Relaxed point defects in Cu4Se4K3Na (P4mm)

Each is one defect in a periodic cell, named by the atoms that it adds and removes. Nearby atoms may have rearranged, and its site needn't be the most stable one. Unless it was free, the lattice is the bulk crystal's, which may come from another functional.

Na in place of one Se atom (Cu32K24Na9Se31, charge +1), loosely relaxed in r2SCAN:
96
Lattice="8.449 8.449 0 -8.449 8.449 0 0 0 14.8208" pbc="T T T"
Cu -2.039 4.406 0.107
Cu 2.031 4.408 0.108
Cu 0 6.322 0.085
Cu -4.049 6.413 0.087
Cu 4.046 6.419 0.081
Cu -2.135 8.449 0.086
Cu 2.118 8.449 0.082
Cu -4.049 10.486 0.086
Cu 4.045 10.48 0.081
Cu 0 10.577 0.086
Cu -2.039 12.493 0.107
Cu 2.031 12.491 0.108
Na -8.424 8.449 0.719
Se 4.222 4.226 1.43
Se 4.222 12.672 1.431
Se -0.004 8.449 1.489
Se -0.006 4.319 1.654
Se 4.12 8.45 1.651
Se -4.135 8.45 1.665
Se -0.006 12.581 1.653
K -6.33 6.333 2.568
K 6.321 6.336 2.568
K -6.33 10.564 2.568
K 6.32 10.563 2.568
K -2.106 6.338 2.745
K 2.104 6.349 2.74
K 2.106 10.548 2.741
K -2.109 10.559 2.746
K -4.22 4.221 4.909
K -4.22 12.676 4.909
K 0.006 8.449 4.984
K 8.443 8.449 5.001
K -0.003 4.188 5.122
K -4.256 8.45 5.134
K 4.26 8.45 5.128
K -0.003 12.709 5.123
Se -2.125 2.126 6.238
Se 2.126 2.126 6.23
Se -6.323 6.324 6.231
Se -2.114 6.334 6.205
Se 2.115 6.335 6.208
Se 6.324 6.324 6.238
Se -2.114 10.564 6.205
Se 2.115 10.563 6.208
Cu 0.003 1.952 7.576
Cu -2.29 4.239 7.592
Cu 2.301 4.236 7.586
Cu -4.211 6.121 7.556
Cu 4.209 6.138 7.566
Cu -0.004 6.445 7.576
Cu -6.486 8.449 7.596
Cu -1.987 8.449 7.595
Cu 2.027 8.449 7.607
Cu 6.496 8.45 7.603
Cu -0.005 10.454 7.576
Cu -4.212 10.777 7.557
Cu 4.21 10.761 7.566
Cu -2.291 12.658 7.591
Cu 2.302 12.663 7.586
Cu 0.003 14.946 7.576
Se 0.004 4.225 8.94
Se -4.218 8.449 8.928
Se 4.229 8.449 8.939
Se 0.004 12.673 8.94
Se 0.008 8.449 9.108
Se -4.221 4.223 9.22
Se 4.227 4.226 9.22
Se -8.442 8.449 9.176
Na -2.125 2.125 9.676
Na -6.312 6.334 9.668
Na -2.117 6.345 9.708
Na 2.111 6.33 9.717
Na 6.323 6.324 9.676
Na -6.312 10.564 9.668
Na -2.118 10.554 9.708
Na 2.111 10.568 9.716
K -4.189 8.449 12.142
K -0.003 4.246 12.155
K 4.19 8.449 12.152
K -0.003 12.652 12.155
K -0.003 8.449 12.312
K -0.001 0 12.391
K 4.217 4.222 12.45
K 4.218 12.677 12.45
Se -2.087 6.365 13.442
Se 2.079 6.362 13.439
Se -2.086 10.534 13.443
Se 2.078 10.537 13.439
Se 2.085 2.086 13.64
Se -6.364 6.364 13.64
Se 6.358 6.362 13.632
Se 6.358 10.538 13.631
Cu -0.006 2.704 14.743
Cu -5.703 8.45 14.722
Cu 5.738 8.45 14.734
Cu -0.005 14.195 14.742

Na in place of one Se atom (Cu32K24Na9Se31, charge +3), relaxed in r2SCAN:
96
Lattice="8.449 8.449 0 -8.449 8.449 0 0 0 14.8208" pbc="T T T"
Na -0.002 0 0.074
Cu -2.048 4.42 0.146
Cu 2.044 4.419 0.145
Cu -0.004 6.262 0.102
Cu -4.047 6.397 0.114
Cu 4.043 6.396 0.113
Cu -2.205 8.449 0.123
Cu 2.199 8.449 0.124
Cu -4.047 10.502 0.115
Cu 4.043 10.502 0.113
Cu -0.004 10.636 0.102
Cu -2.048 12.479 0.146
Cu 2.043 12.48 0.145
Se -4.227 4.225 1.47
Se 4.222 4.224 1.47
Se -0.002 8.449 1.463
Se -0.002 4.298 1.751
Se -4.148 8.449 1.759
Se 4.144 8.449 1.762
Se -0.002 12.6 1.751
K 2.152 2.153 2.614
K -6.296 6.297 2.614
K 6.288 6.297 2.615
K 6.289 10.601 2.615
K -2.104 6.355 2.783
K 2.095 6.353 2.783
K -2.103 10.544 2.783
K 2.094 10.545 2.783
K -4.222 4.224 4.936
K 4.227 4.226 4.936
K 0.004 8.449 4.951
K 0.004 4.258 5.114
K -4.192 8.449 5.125
K 4.199 8.449 5.124
K 0.004 12.64 5.113
K -8.446 8.449 5.223
Se -2.121 2.125 6.166
Se 2.126 2.126 6.164
Se -6.323 6.323 6.164
Se -2.109 6.337 6.237
Se 2.113 6.337 6.238
Se -2.109 10.562 6.237
Se 2.113 10.562 6.238
Se -2.121 14.773 6.166
Cu 0.003 2.246 7.546
Cu -4.241 6.173 7.547
Cu -4.241 10.726 7.547
Cu 4.244 10.719 7.55
Cu 0.003 14.652 7.545
Cu -2.242 4.212 7.576
Cu 2.247 4.21 7.578
Cu 4.244 6.18 7.55
Cu 0.001 6.539 7.569
Cu -6.222 8.449 7.574
Cu -1.924 8.449 7.599
Cu 1.928 8.449 7.597
Cu 6.224 8.449 7.575
Cu 0.001 10.359 7.569
Cu -2.242 12.687 7.577
Cu 2.247 12.688 7.579
Se -8.446 8.449 8.888
Se 0.005 4.257 8.972
Se -4.184 8.449 8.96
Se 4.192 8.449 8.963
Se 0.005 12.641 8.972
Se -4.22 4.223 9.162
Se 0.003 8.449 9.203
Se -4.22 12.675 9.162
Na -2.096 2.1 9.599
Na -6.342 6.357 9.599
Na 6.352 6.35 9.599
Na -6.343 10.542 9.599
Na -2.125 6.325 9.668
Na 2.13 6.329 9.669
Na -2.124 10.573 9.668
Na 2.13 10.57 9.669
K -0.001 0 12.029
K 0 4.282 12.146
K -4.161 8.449 12.139
K 4.161 8.449 12.141
K 0 12.616 12.146
K -4.226 4.225 12.419
K 4.224 4.225 12.419
K 0 8.449 12.374
Se -2.089 6.361 13.492
Se 2.084 6.361 13.493
Se -2.09 10.538 13.492
Se 2.084 10.537 13.493
Se 2.041 2.041 13.713
Se -6.408 6.409 13.713
Se 6.403 6.409 13.716
Se 6.403 10.489 13.716
Cu -0.003 2.808 14.772
Cu -5.635 8.45 14.777
Cu 5.63 8.449 14.78
Cu -0.002 14.091 14.772

Na in place of one Se atom (Cu32K24Na9Se31, charge -1, atomic moments summing to 0.8 μB), relaxed in r2SCAN:
96
Lattice="8.449 8.449 0 -8.449 8.449 0 0 0 14.8208" pbc="T T T"
Cu -0.006 6.231 0.006
Cu -2.223 8.45 0.02
Cu 2.226 8.448 0.023
Cu -0.008 10.654 0.003
Cu -0.01 2.366 0.108
Cu -2.068 4.358 0.071
Cu 2.042 4.354 0.078
Cu -4.101 6.379 0.052
Cu 4.114 6.392 0.051
Cu 6.149 8.439 0.142
Cu -4.093 10.524 0.054
Cu 4.106 10.51 0.052
Cu -2.084 12.535 0.069
Cu 2.058 12.534 0.075
Cu -0.012 14.562 0.115
Cu -6.166 8.438 0.153
Se -0.003 8.447 1.344
Se 4.22 4.227 1.506
Se 8.44 8.444 1.457
Se 4.224 12.672 1.505
Se -0.008 4.299 1.621
Se -4.177 8.449 1.594
Se 4.174 8.449 1.602
Se -0.007 12.6 1.598
K -2.123 2.132 2.579
K 2.114 2.13 2.57
K -2.102 6.364 2.64
K 2.092 6.361 2.637
K -2.099 10.535 2.64
K 2.089 10.538 2.635
K -2.123 14.759 2.584
K 2.114 14.759 2.573
K 8.446 8.446 4.704
K 0.001 8.448 4.833
K 4.214 4.215 5.016
K -4.323 8.448 5.025
K 4.316 8.448 5.02
K -0.004 12.734 5.047
K 4.22 12.675 5.014
K -0.003 4.158 5.06
Se -2.075 6.398 6.025
Se 2.067 6.395 6.037
Se -2.073 10.496 6.028
Se 2.068 10.501 6.034
Se -2.129 2.181 6.27
Se 2.11 2.173 6.276
Se -2.13 14.707 6.264
Se 2.112 14.715 6.27
Cu -0.013 15.609 7.346
Cu -0.014 1.27 7.351
Cu -0.016 6.397 7.542
Cu 2.108 8.45 7.548
Cu -0.008 10.516 7.542
Cu -2.067 4.503 7.589
Cu 2.066 4.49 7.588
Cu -3.991 6.381 7.58
Cu 4.013 6.388 7.565
Cu -2.106 8.446 7.558
Cu -3.987 10.513 7.583
Cu 4.009 10.507 7.567
Cu -2.063 12.397 7.586
Cu 2.063 12.408 7.584
Cu -6.415 8.441 7.698
Cu 6.395 8.441 7.713
Se -0.002 4.359 9.034
Se -4.187 8.446 8.983
Se 4.187 8.446 8.985
Se 0 8.453 9.01
Se -0.002 12.547 9.038
Se -4.227 12.669 8.968
Se 4.223 12.671 8.969
Na -2.151 2.277 9.472
Na 2.153 2.269 9.467
Na -2.161 14.613 9.484
Na 2.158 14.62 9.476
Na 2.067 6.409 9.848
Na -0.005 16.875 9.799
Na -2.066 6.407 9.873
Na -2.065 10.492 9.873
Na 2.066 10.493 9.853
K -4.399 8.449 12.238
K 4.381 8.449 12.232
K 0.003 4.116 12.253
K 4.213 4.221 12.3
K 0.004 8.444 12.324
K 4.221 12.67 12.301
K 0.002 12.777 12.262
K 0.003 0.004 12.818
Se -2.107 6.354 13.393
Se 2.104 6.353 13.408
Se -2.107 10.539 13.387
Se 2.103 10.539 13.4
Se -2.148 14.736 13.641
Se -2.148 2.156 13.653
Se 2.144 2.157 13.671
Se 2.143 14.733 13.66

Na in place of one Se atom (Cu32K24Na9Se31, charge +2, atomic moments summing to 0.4 μB), relaxed in r2SCAN:
96
Lattice="8.449 8.449 0 -8.449 8.449 0 0 0 14.8208" pbc="T T T"
Cu -2.044 4.43 0.133
Cu 2.039 4.428 0.132
Cu -0.001 6.302 0.087
Cu -4.029 6.409 0.11
Cu 4.027 6.41 0.107
Cu -2.157 8.449 0.101
Cu 2.146 8.449 0.101
Cu -4.028 10.49 0.11
Cu 4.026 10.489 0.107
Cu -0.001 10.597 0.087
Cu -2.043 12.469 0.133
Cu 2.039 12.47 0.132
Na 0.002 0 0.458
Se 4.223 4.225 1.46
Se -0.003 8.449 1.477
Se 4.223 12.673 1.46
Se -0.003 4.323 1.708
Se -4.126 8.449 1.719
Se 4.121 8.449 1.715
Se -0.003 12.575 1.708
K -6.331 6.334 2.577
K 6.324 6.336 2.576
K -6.331 10.564 2.576
K 6.324 10.562 2.576
K -2.104 6.356 2.772
K 2.096 6.355 2.77
K -2.104 10.542 2.772
K 2.096 10.544 2.77
K -4.222 4.222 4.912
K 4.227 4.227 4.912
K 0.001 0 5.003
K 0.005 8.449 4.982
K 0.003 4.211 5.137
K -4.233 8.449 5.144
K 4.238 8.449 5.141
K 0.003 12.687 5.137
Se -2.12 2.122 6.212
Se 2.123 2.123 6.21
Se -6.326 6.326 6.21
Se -2.111 6.336 6.213
Se 2.114 6.336 6.214
Se -2.111 10.562 6.213
Se 2.114 10.562 6.214
Se -2.12 14.776 6.211
Cu -4.213 6.126 7.549
Cu -4.213 10.773 7.55
Cu 0.001 1.972 7.558
Cu -2.282 4.236 7.583
Cu 2.29 4.237 7.582
Cu 4.215 6.14 7.556
Cu 0 6.462 7.576
Cu -6.468 8.449 7.578
Cu -1.983 8.449 7.601
Cu 1.999 8.449 7.605
Cu 6.47 8.449 7.582
Cu 0 10.436 7.576
Cu 4.215 10.759 7.556
Cu -2.282 12.662 7.583
Cu 2.29 12.661 7.582
Cu 0.001 14.927 7.558
Se 0.004 4.218 8.932
Se -4.225 8.449 8.922
Se 4.232 8.449 8.928
Se 0.004 12.68 8.932
Se -8.445 8.449 9.128
Se 0.004 8.449 9.134
Se -4.221 4.223 9.208
Se 4.228 4.226 9.208
Na -6.313 6.336 9.628
Na 6.325 6.333 9.632
Na -6.314 10.562 9.628
Na 6.325 10.566 9.632
Na -2.119 6.339 9.683
Na 2.115 6.332 9.687
Na -2.118 10.56 9.683
Na 2.115 10.567 9.686
K -0.002 4.266 12.131
K -4.174 8.45 12.126
K 4.173 8.449 12.129
K -0.001 12.633 12.131
K 0 0 12.25
K -0.002 8.449 12.326
K -4.226 4.226 12.443
K 4.223 4.223 12.443
Se -2.083 6.366 13.454
Se 2.079 6.366 13.455
Se -2.083 10.533 13.455
Se 2.079 10.533 13.455
Se 2.062 2.063 13.696
Se -6.386 6.387 13.696
Se 6.382 6.387 13.694
Se 6.382 10.512 13.694
Cu -0.003 2.787 14.744
Cu -5.649 8.45 14.744
Cu 5.653 8.45 14.744
Cu -0.003 14.112 14.744

Cu in place of one Se atom (Cu33K24Na8Se31, charge +1), relaxed in r2SCAN:
96
Lattice="8.449 8.449 0 -8.449 8.449 0 0 0 14.8208" pbc="T T T"
Cu -0.005 2.207 0.043
Cu -6.225 8.449 0.025
Cu 2.107 8.449 0.048
Cu 6.243 8.449 0.026
Cu -0.005 14.691 0.042
Cu -2.118 4.343 0.086
Cu 2.12 4.345 0.087
Cu -4.114 6.338 0.064
Cu -0.002 6.341 0.057
Cu 4.109 6.333 0.061
Cu -2.112 8.449 0.051
Cu -4.114 10.562 0.064
Cu -0.002 10.557 0.058
Cu 4.109 10.566 0.062
Cu -2.118 12.556 0.085
Cu 2.12 12.554 0.086
Cu -8.443 8.449 1.074
Se -4.224 4.226 1.51
Se 0 4.23 1.51
Se 4.226 4.225 1.51
Se -4.223 8.449 1.516
Se -0.001 8.449 1.474
Se 4.225 8.449 1.509
Se 0 12.67 1.509
K 2.103 2.102 2.578
K -6.345 6.345 2.576
K 6.341 6.346 2.576
K 6.342 10.551 2.578
K -2.107 6.349 2.667
K 2.104 6.352 2.666
K -2.108 10.549 2.667
K 2.105 10.546 2.666
K 0 0.001 5.013
K -4.22 4.223 5.006
K 0.002 4.222 5.016
K 0.005 8.45 5.018
K 4.228 8.45 5.023
K -4.225 8.45 5.022
K -4.221 12.674 5.006
K 0.002 12.675 5.016
Se -2.109 2.114 6.201
Se 2.113 2.112 6.197
Se -6.336 6.337 6.197
Se -2.111 6.337 6.198
Se 2.115 6.337 6.199
Se -2.112 10.561 6.198
Se 2.115 10.561 6.199
Se -2.109 14.785 6.201
Cu 0.003 2.105 7.574
Cu -2.121 4.238 7.607
Cu 2.123 4.233 7.605
Cu -4.215 6.322 7.577
Cu 0 6.337 7.58
Cu 4.216 6.326 7.579
Cu -6.348 8.449 7.6
Cu -2.109 8.449 7.61
Cu 2.112 8.449 7.613
Cu 6.349 8.449 7.603
Cu -4.215 10.577 7.577
Cu 0 10.561 7.58
Cu 4.216 10.573 7.579
Cu -2.121 12.66 7.606
Cu 2.123 12.665 7.605
Cu 0.003 14.793 7.574
Se 0.001 4.222 9.041
Se -4.228 8.449 9.037
Se 0.001 8.45 9.038
Se 4.23 8.449 9.04
Se 0.001 12.676 9.04
Se 0.002 0.001 9.07
Se -4.223 4.225 9.062
Se 4.225 4.225 9.062
Na -2.108 2.113 9.715
Na 2.109 2.111 9.713
Na -6.339 6.34 9.714
Na -2.108 14.786 9.715
Na -2.11 6.34 9.755
Na 2.11 6.338 9.755
Na -2.11 10.559 9.754
Na 2.11 10.561 9.754
K -4.226 4.226 12.324
K -0.002 4.207 12.295
K 4.222 4.224 12.324
K -4.242 8.449 12.284
K -0.002 8.449 12.278
K 4.241 8.449 12.287
K 8.448 8.447 12.342
K -0.002 12.691 12.295
Se 2.095 6.35 13.449
Se 2.095 10.548 13.449
Se -2.101 6.351 13.45
Se -2.101 10.548 13.451
Se -2.118 2.119 13.597
Se 2.113 2.118 13.601
Se 6.331 6.332 13.597
Se 2.113 14.781 13.601

Cu in place of one Se atom (Cu33K24Na8Se31, charge -1), relaxed in r2SCAN:
96
Lattice="8.449 8.449 0 -8.449 8.449 0 0 0 14.8208" pbc="T T T"
Cu -2.013 4.332 0.017
Cu 2.177 4.252 0.044
Cu 4.19 6.286 0.021
Cu -6.491 8.442 0.01
Cu -2.197 8.398 0.001
Cu 2.22 8.472 0.004
Cu 6.478 8.451 0.014
Cu -4.198 10.629 0.018
Cu -2.157 12.631 0.048
Cu 1.992 12.594 0.015
Se -4.225 4.226 1.3
Se -0.001 8.451 1.334
Se 0.015 4.208 1.444
Se 4.226 4.225 1.508
Se 4.254 8.432 1.472
Se -4.251 8.465 1.45
Se -0.017 12.697 1.467
Se 8.447 8.446 1.609
K -2.12 2.133 2.565
K -6.32 6.319 2.574
K -2.118 6.339 2.58
K 2.091 6.354 2.554
K -2.1 10.536 2.555
K 2.114 10.561 2.573
K 2.098 2.108 2.652
K -2.108 14.786 2.659
K 0.003 8.45 4.821
K 4.227 12.664 4.783
K 4.209 4.208 4.937
K 0.016 4.156 5.075
K 4.291 8.433 5.089
K -4.298 8.462 5.094
K -0.014 12.727 5.085
K -0.004 16.887 5.587
Se 2.048 6.387 6.026
Se -2.057 10.494 6.034
Se -2.223 2.232 6.077
Se 2.235 14.656 6.065
Se -2.112 6.331 6.155
Se 2.115 10.556 6.16
Se 2.183 2.188 6.31
Se -2.207 14.685 6.285
Cu 2.18 4.408 7.525
Cu 4.035 6.26 7.5
Cu 0.019 6.512 7.505
Cu 1.93 8.414 7.509
Cu -1.915 8.46 7.51
Cu -0.022 10.377 7.502
Cu -4.051 10.638 7.509
Cu -2.187 12.481 7.516
Cu -2.278 4.241 7.591
Cu -4.219 6.156 7.571
Cu 4.226 10.733 7.574
Cu 2.299 12.654 7.584
Cu -0.594 2.256 8.095
Cu -6.176 7.868 8.137
Cu 0.633 14.64 8.108
Cu 6.191 9.048 8.164
Cu -8.44 8.446 8.757
Se 0.019 4.402 8.981
Se 4.024 8.435 8.964
Se -4.011 8.453 8.97
Se -0.017 12.498 8.966
Se 4.223 4.223 9.055
Se 0.005 8.447 9.13
Se -4.22 4.222 9.21
Na 6.355 6.364 9.274
Na -6.344 10.527 9.318
Na -2.077 6.37 9.777
Na 2.095 6.359 9.798
Na -2.097 10.538 9.794
Na 2.087 10.526 9.752
Na -2.263 2.314 10.279
Na -6.142 6.176 10.277
K -0.006 16.888 12.013
K 4.267 8.383 12.23
K -4.26 8.513 12.234
K -0.067 12.706 12.234
K 0.063 4.192 12.251
K 0.003 8.452 12.338
K -4.219 12.676 12.262
K 4.222 12.669 12.451
Se -2.108 6.348 13.336
Se -2.098 2.098 13.436
Se 2.116 6.333 13.443
Se 2.103 10.549 13.368
Se -2.119 10.561 13.441
Se 2.095 14.799 13.433
Se 2.104 2.104 13.503
Se -2.108 14.788 13.516
Cu -0.008 1.892 14.79
Cu -0.05 6.256 14.807
Cu -4.138 6.454 14.811
Cu 4.155 10.427 14.81
Cu 0.02 10.674 14.807
Cu 0.009 14.982 14.803

Cu in place of one Se atom (Cu33K24Na8Se31, charge -2, atomic moments summing to 0.5 μB), relaxed in r2SCAN:
96
Lattice="8.449 8.449 0 -8.449 8.449 0 0 0 14.8208" pbc="T T T"
Cu 0.01 6.215 0.014
Cu 4.097 6.346 0.045
Cu -2.28 8.448 0.035
Cu 2.237 8.448 0.019
Cu 4.097 10.55 0.046
Cu 0.009 10.683 0.014
Cu -0.071 2.188 0.095
Cu -2.021 4.284 0.071
Cu 2.106 4.37 0.078
Cu -4.174 6.49 0.052
Cu -6.148 8.449 0.106
Cu 6.339 8.448 0.109
Cu -4.175 10.407 0.052
Cu 2.104 12.526 0.079
Cu -2.02 12.613 0.071
Cu -0.072 14.707 0.096
Se 0.005 8.448 1.355
Se -4.212 4.228 1.5
Se -8.43 8.448 1.493
Se 4.218 8.448 1.544
Se -4.211 12.668 1.5
Se 0.016 4.255 1.582
Se 0.015 12.64 1.585
Se -4.191 8.448 1.676
K 2.118 2.151 2.591
K -2.086 6.343 2.633
K 6.319 6.321 2.599
K 2.108 6.367 2.64
K 2.108 10.528 2.641
K -2.087 10.553 2.634
K 6.319 10.575 2.598
K 2.118 14.746 2.591
K -8.408 8.448 4.709
K -0.015 8.448 4.867
K 4.24 4.242 4.976
K 4.238 12.654 4.975
K -0.009 4.199 5.103
K -4.305 8.448 5.107
K 4.308 8.448 5.085
K -0.008 12.696 5.109
Se -2.093 6.374 6.105
Se 2.087 6.392 6.075
Se -2.093 10.52 6.106
Se 2.089 10.501 6.082
Se 2.13 2.223 6.216
Se 2.129 14.674 6.218
Se -2.12 2.181 6.254
Se -2.121 14.716 6.259
Cu -0.007 1.319 7.309
Cu -0.01 15.583 7.309
Cu -2.165 4.386 7.617
Cu 2.146 4.428 7.595
Cu -4.128 6.279 7.584
Cu 4.083 6.314 7.616
Cu 0.013 6.471 7.566
Cu -2.022 8.446 7.567
Cu 2.016 8.441 7.576
Cu 0.011 10.421 7.568
Cu -4.129 10.618 7.585
Cu 4.095 10.589 7.614
Cu -2.163 12.506 7.618
Cu 2.152 12.469 7.595
Cu -6.474 8.449 7.745
Cu 6.432 8.453 7.773
Se -4.191 8.449 8.923
Se -0.005 4.379 9.005
Se 4.136 8.449 8.956
Se -0.004 12.514 9.005
Se 4.21 4.23 9.071
Se -0.019 8.446 9.106
Se 4.212 12.669 9.074
Cu 8.406 8.45 9.325
Na 1.965 2.162 9.546
Na 1.963 14.737 9.544
Na -2.016 2.139 9.642
Na -2.016 14.759 9.632
Na -2.103 6.373 9.799
Na -2.103 10.523 9.8
Na 2.067 10.498 9.849
Na 2.06 6.393 9.856
K -4.397 8.447 12.181
K 4.374 8.448 12.214
K -0.01 4.118 12.253
K -4.238 4.247 12.335
K -4.236 12.649 12.333
K -0.01 12.778 12.252
K -0.041 8.449 12.36
K -8.442 8.448 12.496
Se 2.089 6.357 13.388
Se 2.089 10.539 13.39
Se -2.131 6.347 13.455
Se -2.132 10.549 13.456
Se 6.28 6.305 13.601
Se 6.28 10.591 13.601
Se 2.111 2.151 13.656
Se 2.111 14.746 13.658
